Relaxed structures: Al0.75Ga0.25As/Al0.25Ga0.75As on GaAs(001)

Each layer is strained to the substrate's lattice, and an alloy is one quasirandom cell.

A superlattice of the two layers (Al26As48Ga22), relaxed in r2SCAN:
96
Lattice="7.9917 0 0 0 7.9917 0 0 0 33.992" pbc="T T T"
Al 3.999 0 0.718
Al 7.989 0 0.715
Ga 3.998 3.996 0.714
Al 7.989 3.996 0.712
As 1.998 0 2.131
As 5.994 0 2.135
As 1.995 3.996 2.133
As 5.996 3.996 2.136
Al 1.998 1.997 3.549
Al 5.994 1.997 3.55
Al 1.997 5.994 3.55
Al 5.994 5.994 3.551
As 0 1.999 4.965
As 3.996 1.998 4.964
As 3.996 5.994 4.965
As 7.99 5.993 4.967
Al 0.001 0.002 6.382
Ga 3.996 0.001 6.386
Al 0.001 3.994 6.382
Ga 3.996 3.995 6.386
As 1.996 0 7.805
As 1.995 3.997 7.803
As 5.997 3.999 7.802
As 5.996 7.988 7.803
Al 2 2 9.216
Ga 5.991 1.999 9.218
Al 2 5.993 9.219
Al 5.99 5.992 9.224
As 0.003 1.998 10.636
As 3.993 1.994 10.638
As 0 5.994 10.635
As 3.994 5.998 10.638
Al 7.99 0 12.054
Ga 3.997 3.995 12.054
Al 7.99 3.996 12.051
Al 3.998 7.991 12.06
As 1.997 0.001 13.474
As 5.995 0 13.475
As 1.995 3.995 13.473
As 5.996 3.996 13.474
Al 1.998 1.999 14.891
Al 5.993 1.999 14.89
Al 1.998 5.993 14.89
Al 5.993 5.993 14.89
As 3.996 1.998 16.304
As 7.991 1.996 16.304
As 3.996 5.994 16.304
As 7.991 5.996 16.304
Al 0.002 0 17.723
Ga 3.997 0 17.725
Ga 0 3.996 17.722
Ga 3.996 3.996 17.723
As 1.996 0 19.141
As 5.996 0 19.139
As 1.998 3.996 19.142
As 5.994 3.996 19.14
Al 2 1.997 20.551
Ga 5.992 1.997 20.558
Al 2 5.995 20.55
Ga 5.993 5.994 20.556
As 0.003 1.998 21.967
As 3.994 1.999 21.969
As 0.002 5.994 21.965
As 3.995 5.993 21.967
Ga 3.999 3.997 23.383
Ga 7.989 3.997 23.383
Ga 3.999 7.99 23.383
Ga 7.989 7.99 23.383
As 1.998 0.003 24.798
As 5.994 0 24.8
As 1.999 3.994 24.796
As 5.993 3.996 24.799
Al 1.996 2 26.212
Ga 5.994 1.999 26.213
Ga 1.998 5.993 26.207
Ga 5.994 5.992 26.211
As 0.001 1.996 27.626
As 3.995 1.998 27.625
As -0.001 5.997 27.626
As 3.997 5.994 27.625
Al 0.001 0.001 29.042
Ga 3.998 0 29.042
Ga 3.997 3.996 29.04
Ga 7.991 3.997 29.038
As 1.998 0 30.458
As 1.998 3.996 30.457
As 5.994 3.997 30.457
As 5.995 7.99 30.458
Al 1.999 1.999 31.868
Ga 5.992 1.999 31.874
Al 1.998 5.993 31.869
Ga 5.992 5.992 31.875
As 0.003 1.998 33.29
As 3.993 1.996 33.29
As 0.003 5.994 33.29
As 3.992 5.996 33.29
